Relaxed structures: Pnma Cr3C2(001) on P4/mbm Ta3B2(111)

6 cells of Cr3C2(001) on 2 of Ta3B2(111), with [010] along [1-10]; the film is strained by +4.2% and +0.5% in the plane and −1.7% along its normal. The learned potential PET-MAD placed the film on the substrate, for up to three pairs of terminations. DFT then relaxed up to 6 Å on each side of the interface, with the rest of the substrate held and the rest of the film rigid, and the same atoms of each slab alone.

The interface (40 B, 48 C, 72 Cr and 60 Ta atoms), relaxed in r2SCAN+rVV10:
220
Lattice="5.447 6.8151 0 -8.5269 6.8151 0 0 0 38.4" pbc="T T F"
Ta -4.944 6.745 7.494
Ta 2.043 6.745 7.494
B -7.119 7.383 7.881
B -0.132 7.383 7.881
B -6.045 8.726 7.88
B 0.942 8.726 7.88
Ta 0.262 2.588 8.191
Ta -1.278 9.403 8.191
B -1.694 4.149 8.412
B -3.234 10.964 8.412
Ta -2.364 1.918 8.928
Ta 0.334 5.294 8.931
Ta -3.903 8.733 8.928
Ta -1.206 12.109 8.931
Ta -4.108 4.076 8.952
Ta 2.879 4.076 8.952
Ta -2.155 6.516 8.955
Ta 4.832 6.516 8.955
B -4.495 6.385 9.733
B 2.491 6.385 9.733
Ta -6.4 7.907 10.055
Ta 0.587 7.907 10.055
B -0.238 1.749 10.322
B 0.967 3.254 10.322
B -1.778 8.564 10.322
B -0.573 10.069 10.322
Ta -1.36 3.878 10.736
Ta -2.9 10.694 10.736
B -3.309 5.437 10.86
B 3.678 5.437 10.86
Ta -3.896 3.129 11.608
Ta -5.639 5.32 11.631
Ta 1.348 5.32 11.631
Ta -1.187 6.519 11.609
Ta -3.708 7.735 11.631
Ta 3.279 7.735 11.631
Ta -5.436 9.944 11.608
Ta -2.727 13.334 11.609
B -6.031 7.611 12.401
B 0.956 7.611 12.401
Ta 0.558 2.346 12.566
Ta -0.982 9.162 12.566
B -1.775 2.998 12.942
B -0.592 4.478 12.942
B -3.315 9.813 12.942
B -2.132 11.293 12.942
Ta -2.92 5.126 13.323
Ta 4.067 5.126 13.323
B -4.856 6.673 13.512
B 2.132 6.673 13.512
Ta -1.183 0.946 14.253
Ta -5.447 4.353 14.253
Ta 1.54 4.353 14.253
Ta -7.183 6.552 14.253
Ta -0.196 6.552 14.253
Ta -2.724 7.761 14.253
Ta -5.251 8.97 14.253
Ta 1.736 8.97 14.253
B 0.953 2.031 14.972
B -0.598 8.854 14.991
Ta -0.995 3.588 15.174
Ta -2.53 10.399 15.183
B -3.326 4.226 15.544
B -2.132 5.721 15.544
B -4.848 11.036 15.546
B -3.662 12.519 15.546
Ta 2.542 6.345 15.938
Ta -4.47 6.365 15.955
B -6.392 7.901 16.144
B 0.592 7.904 16.136
Ta -0.197 0.982 16.843
Ta 1.723 3.384 16.843
Ta -6.982 5.594 16.91
Ta 0.002 5.597 16.867
Ta -1.738 7.799 16.883
Ta -4.271 8.985 16.91
Ta 2.712 8.988 16.866
Ta 0.18 10.199 16.883
B -0.597 3.27 17.576
Ta -2.544 4.826 17.745
B -2.138 10.086 17.704
Ta -4.044 11.609 17.742
B -4.857 5.472 18.243
B 2.157 5.453 18.172
B -3.685 6.939 18.244
B 3.328 6.919 18.172
Ta 1.014 7.567 18.52
Ta -6.001 7.589 18.597
B 0.579 2.331 18.766
B -0.927 9.116 18.78
Ta -4.22 3.406 19.45
Ta -8.512 6.826 19.411
Ta -5.809 10.208 19.411
Ta -1.696 2.261 19.477
Ta 0.145 4.566 19.476
Ta -1.531 6.776 19.45
B 3.334 5.715 19.629
Ta -3.292 8.957 19.608
Ta -1.291 11.46 19.607
B -2.241 4.585 20.036
Cr -4.083 6.046 20.352
Cr 0.607 2.312 21.097
Cr -3.779 11.403 21.217
C -2.213 10.152 21.297
Cr 2.267 4.843 21.407
Cr 3.952 6.951 21.408
Cr 0.681 7.84 21.417
Cr -7.21 6.728 21.525
Cr -1.713 8.183 21.528
Cr -5.42 8.965 21.526
Cr -0.177 10.11 21.532
C -5.64 5.384 21.603
C -3.756 7.725 21.597
C -1.42 2.122 21.701
Cr -2.972 3.429 21.677
C 0.346 4.333 21.701
Cr -1.271 5.559 21.676
C 2.16 6.657 22.093
C -6.823 8.252 22.735
C -5.021 10.568 22.671
C -3.237 12.8 22.671
C -2.583 4.863 22.922
Cr -5.152 6.922 22.858
C -0.717 7.088 22.854
Cr -3.387 9.341 22.854
C 1.106 9.368 22.855
Cr -1.682 11.476 22.857
Cr -0.944 3.552 23.07
Cr 0.743 5.776 23.103
Cr 2.708 8.233 23.104
Cr -0.203 1.139 23.347
Cr 1.575 3.362 23.346
Cr -4.564 4.588 23.4
Cr -2.747 6.859 23.399
Cr 3.387 5.676 23.47
Cr -0.848 9.064 23.559
C -6.201 5.885 24.45
C -4.375 8.169 24.448
C -2.556 10.426 24.42
C -1.955 2.528 24.62
C -0.166 4.766 24.619
C 1.664 7.054 24.663
Cr -6.522 8.011 24.735
Cr -4.736 10.282 24.736
Cr -2.895 12.586 24.736
Cr -2.293 4.634 24.861
Cr -0.454 6.912 24.854
Cr 1.336 9.152 24.855
Cr -0.125 2.9 25.332
Cr 1.671 5.172 25.326
Cr -4.451 6.359 25.313
Cr 3.501 7.462 25.327
Cr -2.646 8.605 25.305
Cr -0.798 10.916 25.305
C 0.218 0.776 25.556
C 2.023 3.033 25.556
C -4.121 4.232 25.578
C 3.852 5.306 25.586
C -2.305 6.504 25.578
C -0.469 8.759 25.647
Cr -2.358 2.824 26.726
Cr -0.543 5.096 26.726
Cr -6.622 6.232 26.726
Cr 1.273 7.368 26.726
Cr -4.806 8.504 26.726
Cr -2.99 10.775 26.726
Cr 1.177 1.859 27.095
Cr 2.993 4.131 27.095
Cr -3.087 5.267 27.095
Cr 4.808 6.403 27.095
Cr -1.271 7.539 27.095
Cr 0.545 9.81 27.095
C -0.412 3.131 27.339
C 1.403 5.402 27.339
C -4.676 6.538 27.339
C 3.219 7.674 27.339
C -2.86 8.81 27.339
C -1.045 11.082 27.339
C -3.57 3.791 28.415
C -1.754 6.063 28.415
C -7.833 7.198 28.415
C 0.062 8.334 28.415
C -6.018 9.47 28.415
C -4.202 11.742 28.415
Cr -0.884 1.643 28.671
Cr 0.932 3.914 28.671
Cr -5.147 5.05 28.671
Cr 2.748 6.186 28.671
Cr -3.332 7.322 28.671
Cr -1.516 9.594 28.671
Cr -1.585 4.067 28.86
Cr 0.23 6.339 28.86
Cr -5.849 7.474 28.86
Cr 2.046 8.61 28.86
Cr -4.033 9.746 28.86
Cr -2.218 12.018 28.86
C 0.263 2.589 30.233
C 2.079 4.861 30.233
C -4 5.997 30.233
C 3.894 7.133 30.233
C -2.185 8.268 30.233
C -0.369 10.54 30.233
Cr -3.719 3.909 30.407
Cr -1.903 6.181 30.407
Cr -7.982 7.317 30.407
Cr -0.088 8.453 30.407
Cr -6.167 9.589 30.407
Cr -4.351 11.86 30.407
Cr -1.693 2.29 30.757
Cr 0.123 4.561 30.757
Cr -5.956 5.697 30.757
Cr 1.938 6.833 30.757
Cr -4.141 7.969 30.757
Cr -2.325 10.241 30.757
C -1.848 4.274 30.918
C -0.032 6.546 30.918
C -6.111 7.681 30.918
C 1.784 8.817 30.918
C -4.296 9.953 30.918
C -2.48 12.225 30.918

The strained slab of Pnma Cr3C2(001) alone (48 C and 72 Cr atoms), relaxed in r2SCAN+rVV10:
120
Lattice="5.447 6.8151 0 -8.5269 6.8151 0 0 0 23.04" pbc="T T F"
Cr 0.551 2.362 6.747
Cr 2.366 4.633 6.747
Cr -3.713 5.769 6.748
Cr 4.182 6.905 6.747
Cr -1.897 8.041 6.747
Cr -0.082 10.312 6.747
Cr -2.999 3.337 6.944
Cr -1.183 5.609 6.944
Cr -7.263 6.745 6.944
Cr 0.632 7.88 6.944
Cr -5.447 9.016 6.944
Cr -3.631 11.288 6.944
C -1.37 2.035 7.151
C 0.446 4.307 7.151
C -5.634 5.442 7.151
C 2.261 6.578 7.15
C -3.818 7.714 7.151
C -2.002 9.986 7.151
C -2.547 4.837 8.138
C -0.731 7.108 8.137
C -6.81 8.245 8.137
C 1.085 9.38 8.137
C -4.995 10.516 8.137
C -3.179 12.788 8.138
Cr -0.984 3.588 8.382
Cr 0.831 5.86 8.381
Cr -5.248 6.996 8.381
Cr 2.647 8.132 8.381
Cr -3.432 9.268 8.382
Cr -1.617 11.539 8.382
Cr -0.243 1.135 8.754
Cr 1.572 3.406 8.754
Cr -4.507 4.542 8.754
Cr 3.388 5.678 8.754
Cr -2.691 6.814 8.754
Cr -0.876 9.086 8.754
C -1.982 2.524 9.922
C -0.167 4.796 9.922
C -6.246 5.932 9.922
C 1.649 7.068 9.922
C -4.43 8.204 9.922
C -2.614 10.475 9.922
Cr -2.31 4.647 10.178
Cr -0.494 6.919 10.178
Cr -6.573 8.055 10.178
Cr 1.321 9.191 10.178
Cr -4.758 10.327 10.178
Cr -2.942 12.598 10.178
Cr -0.178 2.944 10.694
Cr 1.637 5.216 10.694
Cr -4.442 6.352 10.694
Cr 3.453 7.487 10.694
Cr -2.626 8.623 10.694
Cr -0.811 10.895 10.694
C 0.144 0.825 10.946
C 1.96 3.097 10.946
C -4.12 4.232 10.946
C 3.775 5.368 10.946
C -2.304 6.504 10.946
C -0.488 8.776 10.946
Cr -2.369 2.834 12.096
Cr -0.554 5.106 12.096
Cr -6.633 6.242 12.096
Cr 1.262 7.378 12.096
Cr -4.817 8.513 12.096
Cr -3.002 10.785 12.096
Cr 1.166 1.869 12.464
Cr 2.982 4.141 12.464
Cr -3.098 5.277 12.464
Cr 4.797 6.413 12.464
Cr -1.282 7.548 12.464
Cr 0.534 9.82 12.464
C -0.424 3.14 12.708
C 1.392 5.412 12.708
C -4.687 6.548 12.708
C 3.208 7.684 12.708
C -2.871 8.82 12.708
C -1.056 11.091 12.708
C -3.581 3.801 13.785
C -1.765 6.072 13.785
C -7.844 7.208 13.785
C 0.051 8.344 13.785
C -6.029 9.48 13.785
C -4.213 11.752 13.785
Cr -0.895 1.653 14.04
Cr 0.921 3.924 14.04
Cr -5.158 5.06 14.04
Cr 2.736 6.196 14.04
Cr -3.343 7.332 14.04
Cr -1.527 9.604 14.04
Cr -1.597 4.077 14.229
Cr 0.219 6.349 14.229
Cr -5.86 7.484 14.229
Cr 2.035 8.62 14.229
Cr -4.044 9.756 14.229
Cr -2.229 12.028 14.229
C 0.252 2.599 15.603
C 2.068 4.871 15.603
C -4.011 6.007 15.603
C 3.883 7.143 15.603
C -2.196 8.278 15.603
C -0.38 10.55 15.603
Cr -3.73 3.919 15.776
Cr -1.915 6.191 15.776
Cr -7.994 7.327 15.776
Cr -0.099 8.463 15.776
Cr -6.178 9.598 15.776
Cr -4.362 11.87 15.776
Cr -1.704 2.3 16.127
Cr 0.112 4.571 16.127
Cr -5.967 5.707 16.127
Cr 1.927 6.843 16.127
Cr -4.152 7.979 16.127
Cr -2.336 10.251 16.127
C -1.859 4.284 16.287
C -0.043 6.556 16.287
C -6.122 7.691 16.287
C 1.772 8.827 16.287
C -4.307 9.963 16.287
C -2.491 12.235 16.287

The interface (40 B, 48 C, 72 Cr and 60 Ta atoms), relaxed in r2SCAN+rVV10:
220
Lattice="5.447 6.8151 0 -8.5269 6.8151 0 0 0 38.4" pbc="T T F"
Ta -6.842 8.264 7.541
Ta 0.145 8.264 7.541
B -0.153 2.915 7.678
B -1.693 9.73 7.678
Ta -5.046 4.073 8.177
Ta 1.941 4.073 8.177
Ta -2.36 7.43 8.178
Ta 4.627 7.43 8.178
Ta -2.509 2.848 8.353
Ta -0.608 5.222 8.353
Ta -4.049 9.664 8.353
Ta -2.148 12.037 8.353
B -2.922 5.128 9.022
B 4.065 5.128 9.022
Ta -4.891 6.702 9.261
Ta 2.096 6.702 9.261
B -7.243 7.339 9.597
B -0.256 7.339 9.597
B -6.03 8.855 9.598
B 0.957 8.855 9.598
Ta 0.182 2.645 10.035
Ta -1.358 9.46 10.035
B -1.761 4.198 10.189
B -3.301 11.014 10.189
Ta -4.093 4.086 10.906
Ta 2.894 4.086 10.906
Ta -6.616 5.291 10.895
Ta 0.371 5.291 10.895
Ta -2.164 6.498 10.906
Ta 4.823 6.498 10.906
Ta -3.896 8.694 10.895
Ta 3.091 8.694 10.895
B -4.491 6.381 11.655
B 2.496 6.381 11.655
Ta -6.431 7.932 11.847
Ta 0.556 7.932 11.847
B -0.233 1.759 12.231
B 0.958 3.247 12.231
B -1.773 8.574 12.231
B -0.582 10.062 12.231
Ta -1.376 3.892 12.61
Ta -2.916 10.707 12.61
B -3.316 5.442 12.793
B 3.671 5.442 12.793
Ta -3.907 3.123 13.534
Ta -5.643 5.321 13.534
Ta 1.344 5.321 13.534
Ta -8.17 6.53 13.534
Ta -1.183 6.53 13.534
Ta -3.711 7.739 13.534
Ta 3.276 7.739 13.534
Ta -5.447 9.938 13.534
B -6.038 7.618 14.275
B 0.949 7.618 14.275
Ta 0.553 2.35 14.464
Ta -0.987 9.165 14.464
B -1.771 3.002 14.85
B -0.592 4.48 14.851
B -3.317 9.813 14.851
B -2.135 11.289 14.85
Ta -2.911 5.136 15.229
Ta 4.06 5.115 15.229
B -4.854 6.685 15.392
B 2.12 6.669 15.392
Ta -7.189 6.561 16.13
Ta 1.726 8.974 16.13
Ta 1.526 4.332 16.164
Ta -5.444 4.366 16.157
Ta -0.195 6.558 16.174
Ta -2.706 7.779 16.164
Ta 4.252 7.756 16.157
Ta -5.256 8.968 16.174
B 0.926 2.041 16.9
B -0.604 8.87 16.9
Ta -0.989 3.589 17.105
Ta -2.536 10.396 17.106
B -3.307 4.234 17.449
B -3.676 12.515 17.449
B -2.071 5.732 17.484
B -4.864 10.979 17.484
Ta 2.483 6.322 17.759
Ta -4.436 6.408 17.759
B -6.439 7.946 17.991
B 0.54 7.936 17.991
Ta -6.929 5.723 18.733
Ta 2.601 8.905 18.733
Ta -0.281 0.95 18.77
Ta 1.694 3.352 18.821
Ta -1.713 7.831 18.822
Ta 0.195 10.287 18.77
Ta 0.023 5.579 19.009
Ta -4.253 8.971 19.01
B -0.686 3.141 19.508
B -2.031 10.199 19.508
Ta -2.552 4.74 19.627
Ta -4.003 11.668 19.627
B 2.303 5.422 19.893
B -4.883 5.633 19.876
B -3.598 6.781 19.893
B 3.139 6.928 19.876
Cr -2.226 1.992 21.153
Cr -1.251 11.954 21.153
Cr -0.42 4.16 21.348
Cr 1.311 6.547 21.33
Cr -4.918 7.501 21.328
Cr -2.965 9.718 21.348
Cr 0.301 1.733 21.361
Cr 2.095 4.013 21.439
Cr -2.272 7.295 21.439
Cr -0.442 9.548 21.36
Cr -4.092 5.093 21.64
C -0.604 6.101 21.643
Cr 3.841 6.277 21.64
C -4.899 9.466 21.646
C -2.417 3.882 21.753
C -6.745 7.141 21.832
C 1.259 8.411 21.833
C -3.136 11.725 21.753
C -1.101 1.022 22.704
C 0.717 3.215 22.723
C -1.795 8.815 22.724
C -0.056 11.071 22.704
C 2.45 5.514 22.782
C -3.656 6.618 22.782
Cr -3.852 3.11 22.965
Cr -2.007 5.389 22.986
Cr -0.24 7.6 22.974
Cr -6.283 8.78 22.976
Cr -4.515 10.993 22.987
Cr -2.699 13.293 22.966
Cr -1.242 2.945 23.341
Cr -1.961 10.786 23.343
Cr 0.538 5.199 23.377
Cr -5.614 6.273 23.401
Cr 2.355 7.501 23.401
Cr -3.771 8.552 23.375
C -3.022 4.291 24.519
C -1.193 6.553 24.508
C -7.307 7.696 24.528
C 0.593 8.838 24.528
C -5.471 9.943 24.508
C -3.668 12.225 24.52
Cr -0.896 0.772 24.759
Cr 0.894 2.998 24.76
Cr 2.727 5.282 24.778
Cr -3.368 6.399 24.778
Cr -1.544 8.689 24.761
Cr 0.233 10.925 24.759
Cr -3.032 2.451 25.288
Cr -1.228 4.707 25.296
Cr 0.599 6.993 25.295
Cr -5.506 8.097 25.295
Cr -3.679 10.382 25.296
Cr -1.875 12.64 25.289
C 0.929 4.845 25.546
C -5.164 5.965 25.549
C 2.753 7.129 25.549
C -3.338 8.248 25.546
C -0.901 2.6 25.556
C -1.552 10.528 25.556
Cr 0.839 1.192 26.694
Cr 2.654 3.463 26.694
Cr -3.425 4.599 26.694
Cr 4.47 5.735 26.694
Cr -1.609 6.871 26.694
Cr 0.206 9.143 26.694
Cr -1.705 1.363 27.062
Cr 0.11 3.634 27.062
Cr -5.969 4.77 27.062
Cr 1.926 5.906 27.062
Cr -4.153 7.042 27.062
Cr -2.338 9.313 27.062
C -3.295 2.634 27.306
C -1.479 4.905 27.306
C -7.558 6.041 27.306
C 0.336 7.177 27.306
C -5.743 8.313 27.306
C -3.927 10.585 27.306
C -0.373 2.158 28.383
C 1.443 4.43 28.383
C -4.636 5.566 28.383
C 3.259 6.702 28.383
C -2.821 7.838 28.383
C -1.005 10.109 28.383
Cr -1.95 3.418 28.638
Cr -0.135 5.689 28.638
Cr -6.214 6.825 28.638
Cr 1.681 7.961 28.638
Cr -4.398 9.097 28.638
Cr -2.583 11.369 28.638
Cr -0.204 0.163 28.827
Cr 1.611 2.434 28.827
Cr -4.468 3.57 28.827
Cr 3.427 4.706 28.827
Cr -2.652 5.842 28.827
Cr -0.836 8.114 28.827
C -2.619 2.092 30.201
C -0.804 4.364 30.201
C -6.883 5.5 30.201
C 1.012 6.636 30.201
C -5.067 7.772 30.201
C -3.251 10.043 30.201
Cr -0.522 2.277 30.374
Cr 1.293 4.548 30.374
Cr -4.786 5.684 30.374
Cr 3.109 6.82 30.374
Cr -2.97 7.956 30.374
Cr -1.154 10.228 30.374
Cr -2.76 4.065 30.725
Cr -0.944 6.337 30.725
Cr -7.023 7.472 30.725
Cr 0.872 8.608 30.725
Cr -5.207 9.744 30.725
Cr -3.392 12.016 30.725
C 1.349 2.641 30.886
C 3.165 4.913 30.886
C -2.914 6.049 30.886
C 4.98 7.185 30.886
C -1.099 8.321 30.886
C 0.717 10.592 30.886

The interface (40 B, 48 C, 72 Cr and 60 Ta atoms), relaxed in r2SCAN+rVV10:
220
Lattice="5.447 6.8151 0 -8.5269 6.8151 0 0 0 38.4" pbc="T T F"
B -7.242 7.503 7.564
B -0.255 7.503 7.564
B -6.191 8.818 7.565
B 0.796 8.818 7.565
Ta 0.187 2.644 7.843
Ta -1.353 9.46 7.843
B -1.682 4.142 8.062
B -3.222 10.957 8.062
Ta -6.586 5.384 8.474
Ta 0.401 5.384 8.474
Ta -3.978 8.649 8.476
Ta 3.009 8.649 8.476
Ta -4.089 4.025 8.617
Ta 2.898 4.025 8.617
Ta -2.105 6.507 8.62
Ta 4.882 6.507 8.62
B -4.433 6.337 9.377
B 2.554 6.337 9.377
Ta -6.394 7.902 9.694
Ta 0.593 7.902 9.694
B -0.258 1.759 9.94
B 0.952 3.273 9.939
B -1.798 8.574 9.94
B -0.588 10.088 9.939
Ta -1.361 3.879 10.362
Ta -2.901 10.694 10.362
B -3.299 5.428 10.503
B 3.688 5.428 10.503
Ta -3.897 3.121 11.236
Ta -5.638 5.317 11.243
Ta 1.349 5.317 11.243
Ta -1.18 6.52 11.237
Ta -3.706 7.734 11.243
Ta 3.281 7.734 11.243
Ta -5.437 9.936 11.236
Ta -2.72 13.335 11.237
B -6.027 7.608 12.026
B 0.96 7.608 12.026
Ta 0.553 2.35 12.187
Ta -0.987 9.165 12.187
B -1.775 2.998 12.566
B -0.592 4.478 12.566
B -3.315 9.813 12.566
B -2.132 11.293 12.566
Ta -2.92 5.126 12.946
Ta 4.067 5.126 12.946
B -4.856 6.673 13.135
B 2.132 6.673 13.135
Ta -1.183 0.946 13.877
Ta -5.447 4.353 13.877
Ta 1.54 4.353 13.877
Ta -7.183 6.552 13.877
Ta -0.196 6.552 13.877
Ta -2.724 7.761 13.877
Ta -5.251 8.97 13.877
Ta 1.736 8.97 13.877
B 0.945 2.037 14.619
B -0.593 8.851 14.618
Ta -0.991 3.584 14.82
Ta -2.531 10.399 14.797
B -4.872 11.035 15.15
B -3.667 12.543 15.15
B -3.316 4.222 15.188
B -2.126 5.712 15.188
Ta 2.511 6.37 15.546
Ta -4.464 6.36 15.557
B -6.391 7.9 15.749
B 0.598 7.898 15.748
Ta -0.189 0.978 16.505
Ta -2.713 2.179 16.542
Ta 1.728 3.376 16.505
Ta -6.983 5.584 16.498
Ta 0 5.574 16.542
Ta -1.725 7.786 16.492
Ta -4.262 8.989 16.497
Ta 0.196 10.189 16.492
B -2.127 10.077 17.236
B -0.582 3.257 17.326
Ta -4.095 11.65 17.311
Ta -2.538 4.821 17.443
B -4.894 5.404 17.764
B 2.113 5.435 17.785
B -3.627 6.99 17.764
B 3.335 6.964 17.785
Ta -6.013 7.598 18.137
Ta 0.977 7.595 18.122
B 0.643 2.278 18.421
B -0.943 9.13 18.352
Ta -8.433 6.771 19.156
Ta -1.487 6.795 19.21
Ta -3.21 8.989 19.169
Ta -5.74 10.14 19.155
Ta 1.215 10.176 19.21
Ta -1.305 11.372 19.169
Ta -1.63 2.13 19.267
Ta 0.287 4.529 19.267
B -3.723 11.352 19.427
B -2.346 4.667 19.816
Ta -4.286 6.219 19.835
Ta 2.831 6.114 19.891
Cr 0.979 2.009 21.021
Cr 0.911 7.646 20.988
C -0.568 3.245 21.167
Cr -6.775 6.448 21.204
Cr -5.06 8.594 21.204
Cr -3.311 11.022 21.254
Cr -2.59 3.126 21.433
Cr -0.897 5.243 21.434
C 1.104 5.644 21.461
Cr -1.627 7.8 21.506
C 2.907 7.9 21.462
Cr 0.203 10.088 21.506
Cr 2.644 4.271 21.572
Cr 4.586 6.701 21.574
C -3.163 9.088 21.582
C -1.392 11.304 21.582
Cr -3.265 5.401 21.782
C -4.92 6.724 21.879
C -7.968 7.418 22.641
C -6.269 9.544 22.641
C -0.166 8.508 22.679
C -4.433 11.919 22.739
Cr -1.097 1.882 22.794
C -3.873 3.879 22.807
Cr 0.645 4.062 22.795
C -1.915 6.328 22.807
Cr 2.478 6.394 22.825
Cr -1.78 9.798 22.947
Cr -5.448 5.161 22.987
Cr -3.512 7.583 22.987
Cr 0.031 6.568 23.297
Cr -6.121 7.684 23.314
Cr 1.77 8.743 23.297
Cr -4.311 9.955 23.327
Cr -2.491 12.232 23.328
Cr -1.824 4.249 23.52
C -0.176 2.932 24.337
C 1.64 5.199 24.367
C 3.46 7.475 24.368
C -4.414 6.319 24.546
C -2.585 8.605 24.505
C -0.793 10.846 24.505
Cr 0.177 0.807 24.67
Cr 1.975 3.055 24.671
Cr 3.785 5.35 24.704
Cr -0.442 8.729 24.734
Cr -4.089 4.185 24.764
Cr -2.261 6.473 24.764
Cr -1.943 2.448 25.227
Cr -0.093 4.762 25.227
Cr 1.705 7.013 25.237
Cr -6.222 5.91 25.256
Cr -4.413 8.172 25.256
Cr -2.591 10.446 25.256
C -2.282 4.615 25.549
C -0.426 6.869 25.492
C -6.568 8.041 25.494
C 1.376 9.123 25.492
C -4.766 10.316 25.482
C -2.944 12.597 25.482
Cr 0.253 2.589 26.642
Cr 2.069 4.861 26.642
Cr -4.01 5.997 26.642
Cr 3.885 7.133 26.642
Cr -2.195 8.269 26.642
Cr -0.379 10.54 26.642
Cr -3.283 3.553 27.011
Cr -1.467 5.825 27.011
Cr -7.546 6.961 27.011
Cr 0.348 8.097 27.011
Cr -5.731 9.233 27.011
Cr -3.915 11.504 27.011
C -1.693 2.283 27.255
C 0.123 4.555 27.255
C -5.956 5.691 27.255
C 1.939 6.827 27.255
C -4.14 7.962 27.255
C -2.325 10.234 27.255
C -2.8 5.028 28.331
C -0.985 7.3 28.331
C -7.064 8.436 28.331
C 0.831 9.572 28.331
C -5.248 10.708 28.331
C -3.433 12.979 28.331
Cr -1.224 3.767 28.586
Cr 0.591 6.039 28.586
Cr -5.488 7.175 28.586
Cr 2.407 8.311 28.586
Cr -3.672 9.446 28.586
Cr -1.856 11.718 28.586
Cr -0.521 1.345 28.776
Cr 1.295 3.617 28.776
Cr -4.784 4.753 28.776
Cr 3.111 5.889 28.776
Cr -2.969 7.025 28.776
Cr -1.153 9.296 28.776
C -2.37 2.823 30.149
C -0.554 5.095 30.149
C -6.633 6.23 30.149
C 1.262 7.366 30.149
C -4.817 8.502 30.149
C -3.002 10.774 30.149
Cr -2.652 4.909 30.323
Cr -0.836 7.181 30.323
Cr -6.915 8.316 30.323
Cr 0.979 9.452 30.323
Cr -5.1 10.588 30.323
Cr -3.284 12.86 30.323
Cr -0.415 3.121 30.673
Cr 1.401 5.392 30.673
Cr -4.678 6.528 30.673
Cr 3.217 7.664 30.673
Cr -2.863 8.8 30.673
Cr -1.047 11.072 30.673
C -0.261 1.135 30.834
C 1.555 3.407 30.834
C -4.524 4.543 30.834
C 3.37 5.678 30.834
C -2.709 6.814 30.834
C -0.893 9.086 30.834
